Relaxed structures: Pm-3m NbRh3(100) on Fd-3m ZnGa2O4(100)

5 cells of NbRh3(100) on 2 of ZnGa2O4(100), with [02-1] along [001]; the film is strained by −3.6% and −3.6% in the plane and +3.5% along its normal. The learned potential PET-MAD placed the film on the substrate, for up to three pairs of terminations. DFT then relaxed up to 6 Å on each side of the interface, with the rest of the substrate held and the rest of the film rigid, and the same atoms of each slab alone.

The strained slab of Pm-3m NbRh3(100) alone (15 Nb and 45 Rh atoms), relaxed in r2SCAN+rVV10:
60
Lattice="5.8848 5.8848 0 -5.8848 5.8848 0 0 0 23.04" pbc="T T F"
Rh -0.552 2.593 6.615
Nb 1.802 3.771 6.637
Nb -1.729 4.947 6.637
Rh 4.155 4.947 6.615
Nb -5.26 6.125 6.637
Rh 0.625 6.124 6.615
Rh -2.906 7.301 6.615
Nb 2.978 7.302 6.637
Nb -0.552 8.479 6.637
Rh 1.802 9.655 6.615
Rh 1.213 2.005 8.563
Rh -2.318 3.182 8.563
Rh 0.036 4.359 8.564
Rh -3.495 5.536 8.564
Rh 2.39 5.536 8.563
Rh -1.141 6.713 8.563
Rh 4.744 6.713 8.563
Rh 1.213 7.89 8.563
Rh -2.318 9.067 8.563
Rh 0.036 10.244 8.563
Rh -0.552 2.593 10.572
Nb 1.801 3.771 10.582
Nb -1.729 4.947 10.582
Rh 4.156 4.947 10.572
Nb -5.26 6.124 10.582
Rh 0.625 6.124 10.572
Rh -2.906 7.301 10.572
Nb 2.979 7.301 10.582
Nb -0.552 8.478 10.582
Rh 1.802 9.655 10.572
Rh 1.213 2.005 12.551
Rh -2.318 3.182 12.551
Rh 0.036 4.359 12.551
Rh -3.495 5.536 12.551
Rh 2.39 5.536 12.551
Rh -1.141 6.713 12.551
Rh 4.744 6.713 12.551
Rh 1.213 7.89 12.551
Rh -2.318 9.067 12.551
Rh 0.036 10.243 12.551
Rh -0.551 2.594 14.549
Rh 4.157 4.948 14.549
Rh 0.626 6.125 14.549
Rh -2.905 7.302 14.549
Rh 1.803 9.656 14.549
Nb 1.801 3.771 14.575
Nb -1.73 4.948 14.575
Nb -5.261 6.125 14.575
Nb 2.978 7.302 14.575
Nb -0.553 8.479 14.575
Rh 1.216 2.006 16.432
Rh -2.315 3.183 16.432
Rh 0.039 4.359 16.432
Rh -3.491 5.536 16.432
Rh 2.393 5.537 16.432
Rh -1.138 6.714 16.432
Rh 4.747 6.713 16.432
Rh 1.216 7.89 16.432
Rh -2.314 9.067 16.432
Rh 0.039 10.245 16.432

The interface (36 Ga, 15 Nb, 72 O, 45 Rh and 18 Zn atoms), relaxed in r2SCAN+rVV10:
186
Lattice="5.8848 5.8848 0 -5.8848 5.8848 0 0 0 44.8" pbc="T T F"
O 1.43 2.676 7.053
O -1.661 3.878 7.072
O 1.43 8.561 7.053
O -1.661 9.763 7.072
Ga -0.043 3.439 7.415
Ga -0.043 9.323 7.415
Zn -2.963 2.997 8.108
Zn 2.922 2.997 8.108
O -0.057 1.24 9.21
O 0.058 4.543 9.162
O -0.057 7.125 9.21
O 0.058 10.428 9.162
O -2.935 7.192 9.335
O 2.95 7.193 9.335
O -2.989 4.616 9.417
O 2.896 4.616 9.417
Ga -1.454 5.833 9.359
Ga 4.431 5.833 9.359
Ga -4.465 5.943 9.413
Ga 1.42 5.943 9.413
Zn 0.006 2.873 10.339
Zn 0.006 8.758 10.339
O -4.28 5.912 11.347
O -1.612 5.873 11.318
O 1.605 5.912 11.347
O 4.273 5.873 11.318
Ga -2.958 4.418 11.39
Ga 2.927 4.418 11.39
Ga -2.921 7.365 11.371
Ga 2.963 7.365 11.371
O -1.606 2.945 11.465
O 1.61 2.937 11.468
O -1.606 8.83 11.465
O 1.61 8.822 11.468
Zn -0.013 5.886 12.454
Zn 5.872 5.886 12.454
O -2.942 4.279 13.366
O 2.942 4.279 13.366
O -2.942 7.49 13.366
O 2.942 7.49 13.366
Ga -1.471 2.942 13.461
Ga 1.471 2.942 13.461
Ga -1.471 8.827 13.461
Ga 1.471 8.827 13.461
O 0 1.605 13.556
O 0 4.279 13.556
O 0 7.49 13.556
O 0 10.164 13.556
Zn -2.942 5.885 14.501
Zn 2.942 5.885 14.501
O -1.337 2.942 15.447
O 1.337 2.942 15.447
O -1.337 8.827 15.447
O 1.337 8.827 15.447
Ga 0 1.471 15.542
Ga 0 4.414 15.542
Ga 0 7.356 15.542
Ga 0 10.298 15.542
O -4.548 5.885 15.637
O -1.337 5.885 15.637
O 1.337 5.885 15.637
O 4.548 5.885 15.637
Zn -2.942 2.942 16.582
Zn 2.942 2.942 16.582
O 0 1.337 17.527
O 0 4.548 17.527
O 0 7.222 17.527
O 0 10.433 17.527
Ga -4.414 5.885 17.622
Ga -1.471 5.885 17.622
Ga 1.471 5.885 17.622
Ga 4.414 5.885 17.622
O -2.942 4.548 17.717
O 2.942 4.548 17.717
O -2.942 7.222 17.717
O 2.942 7.222 17.717
Zn 0 2.942 18.663
Zn 0 8.827 18.663
O -4.279 5.885 19.608
O -1.605 5.885 19.608
O 1.605 5.885 19.608
O 4.279 5.885 19.608
Ga -2.942 4.414 19.703
Ga 2.942 4.414 19.703
Ga -2.942 7.356 19.703
Ga 2.942 7.356 19.703
O -1.605 2.942 19.798
O 1.605 2.942 19.798
O -1.605 8.827 19.798
O 1.606 8.827 19.798
Zn 0.003 0.003 20.728
Zn 0.002 5.885 20.728
O -2.938 4.27 21.701
O 2.938 4.29 21.701
O -2.942 7.498 21.692
O 2.944 7.484 21.708
Ga -1.472 2.92 21.767
Ga 1.484 2.936 21.789
O 0.013 4.251 21.828
O 0.018 7.521 21.814
Ga 1.484 8.832 21.786
Ga -1.471 8.852 21.755
O 0.018 1.604 21.862
O 0.029 10.17 21.853
Zn -2.919 5.888 22.855
Zn 3.008 5.888 22.904
Ga -0.073 7.342 23.748
O -1.337 8.856 23.727
Ga -0.024 1.43 23.821
O -1.315 2.932 23.773
O 1.286 2.927 23.817
Ga -0.083 4.45 23.752
O -1.254 5.912 23.81
O 1.273 8.82 23.816
Ga -0.025 10.334 23.813
O 4.651 5.879 23.934
O 1.289 5.867 23.965
O -4.52 5.891 24.052
Zn -2.935 8.826 24.921
Zn -2.926 2.951 24.968
O -2.541 4.622 25.865
Ga 1.445 5.91 25.88
O 2.844 7.209 25.943
Ga -4.159 5.612 25.986
O 2.45 4.309 26.187
O -1.909 7.895 26.258
Nb -1.985 4.865 27.768
Rh -3.336 7.243 27.799
Nb -0.906 8.387 27.802
Rh 1.326 9.655 27.846
Nb 1.457 3.775 27.913
Rh 3.83 4.95 27.893
Nb 2.65 7.385 27.908
Nb 0.165 0.251 28.043
Rh -0.852 2.6 27.95
Rh 0.264 6.093 27.952
Rh -2.686 3.212 29.831
Rh -3.841 5.534 29.807
Rh -1.513 6.71 29.841
Rh -2.681 9.047 29.828
Rh 0.867 1.996 29.89
Rh -0.323 4.348 29.916
Rh 2.033 5.524 29.868
Rh 4.347 6.72 29.904
Rh 0.863 7.89 29.897
Rh -0.33 10.229 29.889
Rh -0.925 2.592 31.879
Nb 1.437 3.762 31.876
Rh 3.787 4.935 31.87
Nb -2.095 4.953 31.873
Nb -5.616 6.113 31.866
Rh 0.26 6.116 31.867
Rh -3.262 7.296 31.863
Nb 2.601 7.302 31.878
Nb -0.913 8.467 31.872
Rh 1.449 9.656 31.869
Rh 0.849 2 33.852
Rh -2.682 3.177 33.852
Rh -0.327 4.354 33.851
Rh -3.858 5.531 33.851
Rh 2.026 5.531 33.852
Rh -1.505 6.708 33.852
Rh 4.38 6.708 33.851
Rh 0.849 7.885 33.851
Rh -2.681 9.062 33.851
Rh -0.328 10.239 33.852
Rh -0.915 2.589 35.849
Rh 3.793 4.943 35.849
Rh 0.262 6.12 35.849
Rh -3.269 7.297 35.849
Rh 1.439 9.651 35.849
Nb 1.437 3.766 35.875
Nb -2.094 4.943 35.875
Nb -5.625 6.12 35.875
Nb 2.614 7.297 35.875
Nb -0.917 8.474 35.875
Rh 0.852 2.001 37.732
Rh -2.679 3.178 37.732
Rh -0.324 4.354 37.733
Rh -3.855 5.531 37.733
Rh 2.029 5.532 37.732
Rh -1.502 6.709 37.732
Rh 4.384 6.708 37.733
Rh 0.853 7.885 37.733
Rh -2.678 9.062 37.733
Rh -0.325 10.24 37.732

The interface (36 Ga, 15 Nb, 72 O, 45 Rh and 18 Zn atoms), relaxed in r2SCAN+rVV10:
186
Lattice="5.8848 5.8848 0 -5.8848 5.8848 0 0 0 44.8" pbc="T T F"
O 1.332 3.342 7.179
O 1.332 9.227 7.179
O -1.476 5.254 7.567
O 4.409 5.254 7.567
Ga -0.07 4.226 7.651
Ga -0.07 10.111 7.651
Zn 2.412 2.984 8.647
Zn 2.412 8.868 8.647
Ga -1.542 5.882 9.368
Ga 4.343 5.882 9.368
O -0.055 1.241 9.496
O -0.055 7.126 9.496
O 0.041 4.487 9.583
O -3.038 7.221 9.585
O 2.846 7.221 9.585
O 0.041 10.371 9.583
O -3.064 4.586 9.722
O 2.821 4.586 9.722
Ga -4.55 5.909 9.812
Ga 1.335 5.909 9.812
Zn -0.014 2.815 10.649
Zn -0.014 8.7 10.649
O -1.639 5.894 11.528
O 4.246 5.894 11.528
Ga -2.931 4.426 11.681
Ga 2.954 4.426 11.681
O -4.287 5.915 11.691
O 1.597 5.915 11.691
Ga -2.916 7.355 11.68
Ga 2.969 7.355 11.68
O -1.614 2.94 11.764
O 1.618 2.926 11.765
O -1.614 8.825 11.764
O 1.618 8.811 11.765
Zn -0.081 5.884 12.725
Zn 5.804 5.884 12.725
O -2.942 4.279 13.66
O 2.942 4.279 13.66
O -2.942 7.49 13.66
O 2.942 7.49 13.66
O 0 1.605 13.85
Ga -1.471 2.942 13.755
Ga 1.471 2.942 13.755
O 0 4.279 13.85
O 0 7.49 13.85
Ga -1.471 8.827 13.755
Ga 1.471 8.827 13.755
O 0 10.164 13.85
Zn -2.942 5.885 14.795
Zn 2.942 5.885 14.795
O -1.337 2.942 15.74
O 1.337 2.942 15.74
O -1.337 8.827 15.74
O 1.337 8.827 15.74
Ga 0 1.471 15.835
Ga 0 4.414 15.835
Ga 0 7.356 15.835
Ga 0 10.298 15.835
O -4.548 5.885 15.93
O -1.337 5.885 15.93
O 1.337 5.885 15.93
O 4.548 5.885 15.93
Zn -2.942 2.942 16.875
Zn 2.942 2.942 16.875
O 0 1.337 17.821
O 0 4.548 17.821
O 0 7.222 17.821
O 0 10.433 17.821
Ga -4.414 5.885 17.916
Ga -1.471 5.885 17.916
Ga 1.471 5.885 17.916
Ga 4.414 5.885 17.916
O -2.942 4.548 18.011
O 2.942 4.548 18.011
O -2.942 7.222 18.011
O 2.942 7.222 18.011
Zn 0 2.942 18.956
Zn 0 8.827 18.956
O -4.279 5.885 19.901
O -1.605 5.885 19.901
O 1.605 5.885 19.901
O 4.279 5.885 19.901
Ga -2.942 4.414 19.996
Ga 2.942 4.414 19.996
Ga -2.942 7.356 19.996
Ga 2.942 7.356 19.996
O -1.605 2.942 20.091
O 1.605 2.942 20.091
O -1.605 8.827 20.091
O 1.606 8.827 20.091
Zn 0 5.839 21.04
Zn 0.005 11.714 21.029
O 2.946 4.242 21.962
O -2.942 4.294 21.997
O -2.938 7.478 21.972
O 2.944 7.546 21.957
O -0.023 1.577 22.118
Ga 1.462 2.928 22.085
Ga -1.452 2.988 22.077
O 0.035 7.476 22.133
Ga -1.457 8.805 22.078
Ga 1.462 8.864 22.102
O 0.029 4.254 22.184
O -0.019 10.148 22.21
Zn 2.937 5.904 22.901
Zn -2.814 5.905 23.112
Ga -0.063 1.385 24.025
O 1.318 2.833 24.052
O -1.314 2.901 24.073
Ga 0.041 7.249 24.069
O -1.346 8.733 24.057
O 1.299 8.774 24.111
O -4.624 5.838 24.236
O -1.192 5.838 24.217
O 4.466 5.867 24.216
Ga 0.039 4.366 24.335
O 1.455 5.843 24.269
Ga -0.11 10.231 24.29
Zn 2.933 3.044 25.265
Zn -2.898 3.163 25.264
Ga 2.922 5.576 25.579
Ga -3.641 5.522 25.853
O -2.916 7.192 26.104
O 0.275 4.097 26.223
O 3.062 7.353 26.172
O -0.272 10.259 26.199
Rh -0.594 3.093 27.739
Rh -2.901 4.208 27.735
Rh 2.967 4.254 27.695
Rh -5.28 5.408 27.745
Rh 0.552 5.441 27.703
Rh -0.507 8.938 27.706
Rh 1.818 1.926 27.778
Rh 4.147 6.606 27.811
Rh -1.698 6.662 27.758
Rh 1.754 7.722 27.759
Nb 0.029 1.307 29.626
Nb -1.147 4.852 29.649
Nb 2.35 6.016 29.643
Nb 1.201 9.536 29.632
Rh -2.309 2.5 29.717
Rh 1.23 3.636 29.697
Rh 4.689 4.846 29.711
Rh -3.529 6.003 29.684
Rh 0.024 7.192 29.69
Nb -2.3 8.355 29.653
Rh 1.79 1.89 31.68
Rh -0.566 3.072 31.673
Rh -2.921 4.248 31.675
Rh 2.962 4.244 31.694
Rh -5.272 5.42 31.665
Rh 0.618 5.427 31.68
Rh -1.734 6.594 31.681
Rh 4.139 6.597 31.679
Rh 1.781 7.783 31.682
Rh -0.573 8.951 31.687
Nb 0.022 1.302 33.632
Nb -1.155 4.833 33.632
Nb 2.376 6.01 33.632
Nb -2.332 8.363 33.632
Nb 1.199 9.54 33.632
Rh -2.333 2.48 33.664
Rh 1.198 3.657 33.664
Rh 4.729 4.834 33.664
Rh -3.51 6.011 33.664
Rh 0.021 7.188 33.664
Rh 1.786 1.891 35.662
Rh -0.568 3.067 35.663
Rh -2.922 4.245 35.662
Rh 2.963 4.244 35.663
Rh -5.276 5.421 35.663
Rh 0.609 5.422 35.662
Rh -1.745 6.598 35.663
Rh 4.14 6.599 35.662
Rh 1.786 7.775 35.663
Rh -0.568 8.952 35.662
Nb 0.024 1.303 37.633
Rh -2.333 2.481 37.574
Rh 1.198 3.658 37.574
Nb -1.153 4.834 37.633
Rh 4.729 4.835 37.574
Rh -3.51 6.012 37.574
Nb 2.378 6.011 37.633
Rh 0.021 7.189 37.574
Nb -2.33 8.365 37.633
Nb 1.201 9.542 37.633

The strained slab of Pm-3m NbRh3(100) alone (15 Nb and 45 Rh atoms), relaxed in r2SCAN+rVV10:
60
Lattice="5.8848 5.8848 0 -5.8848 5.8848 0 0 0 23.04" pbc="T T F"
Rh 1.798 1.889 6.574
Rh -0.555 3.066 6.573
Rh -2.909 4.243 6.574
Rh 2.976 4.243 6.574
Rh -5.263 5.42 6.574
Rh 0.622 5.42 6.573
Rh -1.732 6.597 6.574
Rh 4.152 6.597 6.573
Rh 1.798 7.774 6.574
Rh -0.556 8.951 6.574
Nb 0.033 1.301 8.405
Nb -1.144 4.832 8.405
Nb 2.387 6.009 8.405
Nb -2.321 8.363 8.405
Nb 1.21 9.54 8.405
Rh -2.321 2.478 8.516
Rh 1.21 3.655 8.516
Rh 4.741 4.832 8.516
Rh -3.498 6.009 8.516
Rh 0.033 7.186 8.516
Rh 1.798 1.889 10.476
Rh -0.556 3.066 10.476
Rh -2.909 4.243 10.476
Rh 2.975 4.243 10.476
Rh -5.263 5.42 10.476
Rh 0.621 5.42 10.476
Rh -1.732 6.597 10.476
Rh 4.152 6.597 10.476
Rh 1.798 7.774 10.476
Rh -0.556 8.951 10.476
Nb 0.034 1.3 12.433
Nb -1.143 4.831 12.433
Nb 2.387 6.008 12.433
Nb -2.32 8.362 12.433
Nb 1.211 9.539 12.433
Rh -2.321 2.478 12.465
Rh 1.209 3.655 12.465
Rh 4.74 4.832 12.465
Rh -3.498 6.009 12.465
Rh 0.032 7.186 12.465
Rh 1.797 1.889 14.463
Rh -0.556 3.066 14.463
Rh -2.91 4.243 14.463
Rh 2.975 4.243 14.463
Rh -5.264 5.42 14.463
Rh 0.62 5.42 14.463
Rh -1.733 6.597 14.463
Rh 4.151 6.597 14.463
Rh 1.798 7.773 14.463
Rh -0.557 8.951 14.463
Nb 0.036 1.302 16.434
Rh -2.322 2.48 16.375
Rh 1.209 3.657 16.375
Nb -1.141 4.833 16.434
Rh 4.74 4.833 16.375
Rh -3.499 6.011 16.375
Nb 2.39 6.01 16.434
Rh 0.032 7.187 16.375
Nb -2.318 8.364 16.434
Nb 1.213 9.541 16.434
